Relaxed structures from a DFT study of these cases:
- Si on Ga's site with added H near the interface of amorphous SiO2 on amorphous InGaZnO4
- Si on Ga's site near the interface of amorphous SiO2 on amorphous InGaZnO4

They can include metastable forms and reference structures, such as a clean host or a free molecule. Learned potentials proposed many of the starting structures, and made any amorphous part.

A periodic cell (Ga19HIn20O150Si36Zn20, charge +2), relaxed in HSE06:
246
Lattice="11 0 0 0 11 0 0 0 26.3236" pbc="T T T"
O 6.876 4.56 0.005
Si 9.319 10.096 0.098
O 4.729 10.307 0.072
O 7.628 9.977 0.2
O 6.722 1.907 0.436
O 9.775 0.552 0.469
Zn 8.862 2.159 0.535
O 1.554 7.489 0.522
O 4.653 3.762 0.582
Zn 0.429 5.811 0.574
Ga 6.267 0.163 0.707
O 2.134 2.511 0.723
O 2.093 10.432 0.819
In 5.386 5.811 0.894
O 9.523 6.049 0.994
O 6.63 7.476 1.116
O 10.005 9.045 1.161
In 8.604 7.616 1.833
Zn 3.003 3.877 1.939
Ga 0.909 8.747 1.876
O 9.099 3.219 2.148
In 1.854 1.014 2.172
O 1.049 4.752 2.216
O 6.014 10.823 2.483
Zn 4.557 9.424 2.648
O 4.305 5.442 2.673
O 2.691 8.483 2.839
Ga 10.698 3.628 2.884
O 10.982 7.508 3.102
O 0.701 10.278 3.129
O 6.008 2.87 3.23
Zn 7.854 2.477 3.346
O 3.464 10.96 3.347
O 0.49 2.057 3.408
O 3.14 2.555 3.417
O 8.155 8.575 3.629
Zn 3.643 7.017 3.734
Ga 5.524 4.54 3.787
Zn 7.396 10.331 3.806
O 6.993 5.633 3.927
Zn 0.808 5.926 3.878
In 4.99 1.238 3.976
Ga 2.203 9.858 4.14
O 8.521 0.881 4.222
O 5.11 8.274 4.236
O 10.327 4.536 4.536
In 10.588 0.629 4.648
Zn 6.828 7.443 4.746
In 9.945 8.173 4.76
O 2.397 6.174 4.982
Ga 2.461 2.204 5.099
O 6.182 10.97 5.271
O 1.666 0.561 5.408
In 8.387 4.969 5.36
O 4.726 4.608 5.455
O 7.258 3.23 5.701
O 2.567 9.046 5.715
O 10.385 9.875 5.739
O 8.575 6.981 5.833
O 4.165 1.877 5.865
Zn 5.057 9.402 5.902
O 0.195 7.061 6.144
O 1.782 3.552 6.228
In 7.84 1.245 6.339
O 10.006 1.838 6.344
Ga 3.09 4.936 6.268
Zn 10.778 3.629 6.351
Ga 1.922 7.529 6.52
Ga 5.616 3.553 6.722
O 6.178 8.014 6.897
In 1.913 10.489 7.241
O 9.348 4.835 7.375
O 3.159 6.418 7.436
Ga 10.004 6.647 7.503
O 4.231 10.161 7.534
Ga 4.423 0.99 7.556
O 6.028 1.877 7.615
Zn 9.93 9.884 7.609
O 8.019 10.541 7.622
O 6.388 4.97 7.782
Ga 7.517 8.781 7.843
O 3.863 3.874 7.851
Zn 5.211 6.635 7.921
O 2.692 1.228 8.197
O 1.666 8.605 8.223
O 9.197 8.131 8.271
Zn 10.254 1.654 8.372
Ga 2.288 2.985 8.433
O 8.397 2.315 8.489
O 0.247 10.97 8.456
Ga 7.861 4.123 8.622
O 0.46 3.258 8.726
O 0.382 6.147 8.776
Ga 6.732 1.56 9.375
In 2.32 6.955 9.442
O 4.458 7.614 9.51
In 4.599 9.629 9.646
O 5.009 0.671 9.709
Zn 4.75 4.054 9.708
Ga 10.741 4.701 9.673
O 6.921 8.923 9.72
O 6.547 3.369 9.964
O 8.84 4.997 10.039
Zn 0.913 9.62 9.998
H 6.821 8.002 10.091
O 3.064 3.011 10.211
O 3.62 5.547 10.569
O 2.809 10.117 10.743
O 7.602 0.775 10.786
O 6.637 6.447 10.782
O 10.342 10.393 10.885
In 3.157 1.119 10.99
In 8.374 9.898 10.981
O 1.412 7.954 11.111
O 0.575 4.943 11.302
Si 8.025 5.776 11.315
O 9.805 2.494 11.443
Ga 4.882 6.705 11.39
Zn 2.425 4.277 11.523
In 7.794 2.61 11.85
O 9.034 6.948 11.791
Ga 10.654 0.912 11.938
O 1.337 1.61 12.03
O 4.76 8.472 12.068
O 5.811 2.528 12.444
In 0.242 6.833 12.429
O 7.677 4.667 12.456
Zn 10.675 3.791 12.635
In 2.734 8.91 12.767
O 7.625 9.432 12.82
O 3.679 1.098 13.033
O 4.635 5.671 13.093
O 9.92 0.008 13.438
O 2.516 4.153 13.45
O 2.267 6.834 13.4
Zn 8.543 7.837 13.543
Ga 5.787 9.159 13.536
Si 5.168 1.494 13.566
O 10.428 8.362 13.643
O 6.003 0.1 13.656
O 10.37 5.421 13.7
O 1.376 10.12 13.741
In 5.967 4.156 13.944
Si 3.183 5.592 13.922
Zn 7.941 0.15 13.998
In 2.004 2.041 14.038
O 8.277 2.098 14.02
O 10.919 2.611 14.137
Si 10.852 9.839 14.149
O 6.69 7.736 14.415
O 4.12 9.211 14.516
O 5.1 2.473 14.817
Si 9.537 2.521 14.989
Si 9.841 5.423 15.226
O 8.717 6.613 15.368
O 6.465 5.253 15.5
O 3.492 5.595 15.498
O 9.179 3.994 15.56
Si 7.072 6.699 15.622
O 10.375 9.959 15.706
O 2.147 1.975 15.999
Si 4.108 9.67 16.095
O 9.792 1.5 16.203
O 0.092 5.705 16.172
O 5.426 10.588 16.264
O 7.926 10.789 16.394
O 2.794 10.483 16.517
Si 9.546 10.972 16.657
Si 3.635 5.095 17.047
O 6.724 7.34 17.05
O 4.427 3.712 17.091
O 4.312 8.428 17.083
Si 6.546 0.177 17.244
Si 2.506 0.959 17.17
O 6.339 1.767 17.421
O 2.136 4.961 17.647
Si 0.619 5.517 17.677
Si 5.335 7.469 17.883
O 3.818 1.386 18.033
Si 4.987 2.502 17.977
O 4.516 6.091 17.969
O 1.287 0.864 18.218
O 9.929 10.736 18.187
O 0.584 7 18.318
O 10.629 4.533 18.494
O 6.54 10.488 18.701
Si 10.936 0.683 19.056
O 10.111 2.056 19.26
O 5.809 8.056 19.319
O 5.372 3.071 19.445
O 2.62 8.103 19.611
Si 10.362 3.561 19.757
Si 1.181 7.377 19.756
Si 5.917 9.585 19.889
O 4.385 9.945 20.284
O 3.133 3.98 20.448
O 0.272 0.018 20.473
O 0.201 8.387 20.543
O 1.378 6.013 20.582
O 0.665 3.504 20.694
Si 4.713 3.838 20.689
O 9.119 4.09 20.672
O 5.262 5.353 20.878
Si 3.362 8.837 20.855
Si 1.79 4.555 21.104
O 6.752 9.781 21.245
Si 0.643 9.726 21.351
O 4.075 7.675 21.745
O 2.223 9.616 21.696
O 4.971 3.009 22.049
Si 5.021 6.409 22.075
Si 8.83 3.972 22.257
O 6.484 6.962 22.433
O 7.549 3.047 22.541
O 1.932 4.696 22.7
O 10.871 9.812 22.747
O 8.914 8.05 22.847
Si 6.786 10.376 22.767
O 6.103 0.836 22.873
Si 6.127 2.431 23.003
O 10.167 3.439 22.988
O 8.557 5.421 22.988
O 8.367 10.617 23.073
Si 7.872 6.885 23.204
O 4.371 5.579 23.339
Si 9.458 9.484 23.402
O 6.125 9.39 23.843
Si 2.928 5.059 23.897
O 5.795 2.874 24.534
Si 10.567 3.461 24.554
O 2.358 6.338 24.733
O 0.727 2.372 24.82
O 2.972 3.703 24.806
O 7.597 6.918 24.818
O 9.687 9.444 24.994
O 2.967 0.925 25.136
O 2.818 9.089 25.079
O 10.884 4.943 25.175
O 9.126 3.192 25.294
Si 2.233 2.377 25.422
In 8.7 5.274 25.625
In 6.2 8.443 25.602
Si 2.746 7.577 25.7
Si 3.135 10.477 25.893
Si 5.955 3.219 26.097
O 4.302 7.292 26.177

A periodic cell (Ga19HIn20O150Si36Zn20, charge +2), relaxed in HSE06:
246
Lattice="11 0 0 0 11 0 0 0 26.3236" pbc="T T T"
O 4.743 10.319 0.045
Si 9.318 10.094 0.1
O 7.626 9.984 0.192
O 6.732 1.921 0.422
O 9.776 0.552 0.457
Zn 8.876 2.163 0.528
O 1.556 7.501 0.52
O 4.662 3.769 0.59
Zn 0.434 5.822 0.579
Ga 6.272 0.179 0.69
O 2.163 2.512 0.737
O 2.114 10.441 0.817
In 5.391 5.821 0.894
O 9.527 6.058 0.995
O 6.631 7.486 1.121
O 10.001 9.049 1.17
In 8.601 7.614 1.849
Ga 0.92 8.748 1.881
Zn 3.021 3.882 1.96
O 9.116 3.24 2.131
In 1.879 1.013 2.18
O 1.069 4.755 2.208
O 6.02 10.834 2.463
O 4.327 5.442 2.679
Zn 4.579 9.426 2.655
O 2.712 8.486 2.835
Ga 10.718 3.628 2.874
O 0.006 7.508 3.104
O 0.731 10.281 3.124
O 6.035 2.878 3.23
Zn 7.878 2.472 3.315
O 0.495 2.049 3.378
O 3.482 10.968 3.351
O 3.169 2.571 3.459
O 8.176 8.563 3.649
Zn 3.675 7.025 3.736
Ga 5.556 4.55 3.791
Zn 7.406 10.312 3.763
O 7.02 5.643 3.941
Zn 0.835 5.925 3.87
In 5.007 1.25 3.972
Ga 2.226 9.851 4.139
O 8.554 0.858 4.163
O 5.138 8.28 4.228
O 10.358 4.538 4.528
In 10.623 0.625 4.634
Zn 6.851 7.446 4.807
In 9.971 8.159 4.772
O 2.424 6.171 4.971
Ga 2.533 2.211 5.156
O 6.193 10.965 5.229
O 1.708 0.585 5.426
In 8.413 4.958 5.367
O 4.769 4.612 5.464
O 7.294 3.211 5.699
O 2.625 9.041 5.706
O 10.515 9.856 5.711
O 8.621 6.96 5.843
O 4.247 1.899 5.918
Zn 5.065 9.401 5.905
In 7.825 1.196 6.236
O 0.217 7.035 6.163
O 9.999 1.879 6.294
O 1.828 3.563 6.271
Zn 10.815 3.668 6.339
Ga 3.139 4.955 6.27
Ga 1.943 7.527 6.501
Ga 5.655 3.535 6.728
O 6.225 8.021 6.863
In 2.001 10.489 7.241
O 9.371 4.826 7.386
O 3.181 6.425 7.428
Ga 10.006 6.652 7.527
O 4.265 10.187 7.541
O 8.143 10.552 7.465
Ga 4.493 1.015 7.645
O 6.156 1.858 7.637
Zn 9.995 9.843 7.571
O 6.443 4.951 7.786
O 3.924 3.871 7.868
Ga 7.506 8.851 7.886
Zn 5.31 6.66 7.96
O 2.724 1.252 8.223
Zn 10.34 1.632 8.226
O 1.665 8.603 8.194
O 9.199 8.147 8.276
Ga 2.319 3.017 8.428
O 0.304 10.962 8.431
O 8.559 2.34 8.736
O 0.491 3.264 8.743
Ga 7.914 4.13 8.654
O 0.379 6.153 8.829
Ga 6.775 1.568 9.433
In 2.345 6.973 9.409
O 4.455 7.622 9.49
O 6.817 9.2 9.569
O 5.003 0.752 9.679
Zn 4.796 4.079 9.71
Ga 10.779 4.689 9.734
In 4.736 9.638 9.663
Zn 0.881 9.6 9.928
O 6.576 3.374 9.99
O 8.878 4.976 10.09
O 3.066 3.036 10.226
H 9.389 2.261 10.287
O 3.653 5.573 10.531
O 2.853 10.095 10.722
O 6.603 6.274 10.757
O 10.224 10.278 10.8
O 7.561 0.803 10.915
In 3.138 1.115 10.902
In 8.224 9.82 10.894
O 1.393 7.99 11.073
O 9.727 2.383 11.208
Si 8.006 5.741 11.335
Ga 4.927 6.765 11.296
O 0.605 4.943 11.359
Zn 2.532 4.347 11.51
Ga 10.568 0.796 11.794
O 8.98 6.952 11.806
O 1.263 1.406 11.945
In 7.702 2.671 11.931
O 4.775 8.496 12.045
In 0.168 6.894 12.333
O 5.68 2.576 12.442
O 7.681 4.671 12.529
In 2.733 8.949 12.681
O 7.588 9.431 12.817
O 3.623 1.027 12.985
Zn 0.405 4.02 13.114
O 4.56 5.738 13.095
O 9.891 0.013 13.379
O 2.376 4.339 13.433
O 2.209 6.992 13.418
Zn 8.488 7.835 13.539
Ga 5.752 9.176 13.53
O 5.948 0.121 13.629
Si 5.081 1.5 13.553
O 10.393 8.382 13.617
O 10.421 5.542 13.748
O 1.325 10.172 13.805
Zn 7.888 0.148 13.865
Si 3.112 5.736 13.918
In 1.784 1.321 14.017
O 8.234 2.079 13.964
O 10.876 2.483 14.02
In 5.798 4.188 13.963
Si 10.763 9.844 14.143
O 6.629 7.755 14.432
O 4.065 9.254 14.49
O 5.032 2.452 14.822
Si 9.505 2.513 14.905
Si 9.806 5.472 15.232
O 8.658 6.63 15.358
O 9.2 3.997 15.46
O 6.423 5.253 15.497
O 3.427 5.689 15.499
Si 7.012 6.705 15.622
O 10.282 9.978 15.685
O 2.07 1.886 15.889
O 9.739 1.513 16.144
Si 4.067 9.673 16.08
O 0.012 5.738 16.231
O 5.365 10.611 16.261
O 7.862 10.812 16.42
O 2.74 10.465 16.524
Si 9.47 0.004 16.647
O 4.369 3.757 17.04
Si 3.576 5.142 17.033
Si 2.45 0.962 17.139
O 6.687 7.327 17.063
O 4.283 8.424 17.051
Si 6.481 0.211 17.242
O 6.28 1.804 17.393
O 2.085 4.973 17.644
Si 0.572 5.534 17.715
Si 4.928 2.549 17.932
Si 5.294 7.481 17.886
O 3.754 1.436 17.977
O 4.459 6.112 17.982
O 1.239 0.906 18.194
O 9.893 10.767 18.166
O 0.552 7.014 18.358
O 10.591 4.541 18.527
O 6.466 10.539 18.706
Si 10.901 0.699 19.048
O 10.072 2.063 19.279
O 5.763 8.091 19.311
O 5.316 3.112 19.401
O 2.594 8.11 19.643
Si 10.332 3.564 19.786
Si 1.156 7.382 19.795
Si 5.873 9.616 19.892
O 4.346 9.969 20.306
O 0.262 0.013 20.447
O 3.104 3.982 20.463
O 1.352 6.012 20.61
O 0.175 8.387 20.582
O 0.642 3.5 20.712
Si 4.689 3.858 20.673
O 9.094 4.098 20.7
O 5.227 5.377 20.861
Si 3.337 8.851 20.883
Si 1.765 4.551 21.127
O 6.728 9.796 21.239
Si 0.619 9.742 21.362
O 2.196 9.629 21.721
O 4.066 7.694 21.765
O 4.985 3.022 22.02
Si 5.007 6.419 22.076
Si 8.822 3.976 22.288
O 6.48 6.953 22.425
O 7.549 3.042 22.57
O 1.915 4.689 22.721
O 10.837 9.857 22.748
O 8.902 8.059 22.842
Si 6.758 10.38 22.767
O 6.076 0.841 22.871
Si 6.114 2.436 23.002
O 10.17 3.448 23
O 8.55 5.426 23.018
O 8.336 10.62 23.087
Si 7.861 6.895 23.211
O 4.361 5.579 23.332
Si 9.435 9.493 23.408
O 6.099 9.383 23.832
Si 2.922 5.066 23.906
O 5.767 2.878 24.529
Si 10.575 3.477 24.566
O 2.359 6.353 24.731
O 0.732 2.388 24.843
O 2.976 3.716 24.821
O 7.587 6.939 24.822
O 9.68 9.435 24.996
O 2.97 0.936 25.129
O 2.821 9.099 25.072
O 10.89 4.962 25.177
O 9.132 3.211 25.3
Si 2.242 2.386 25.435
In 8.702 5.293 25.625
In 6.191 8.46 25.608
Si 2.747 7.589 25.699
Si 3.144 10.488 25.884
Si 5.954 3.231 26.09
O 4.302 7.301 26.179
O 6.872 4.576 26.304
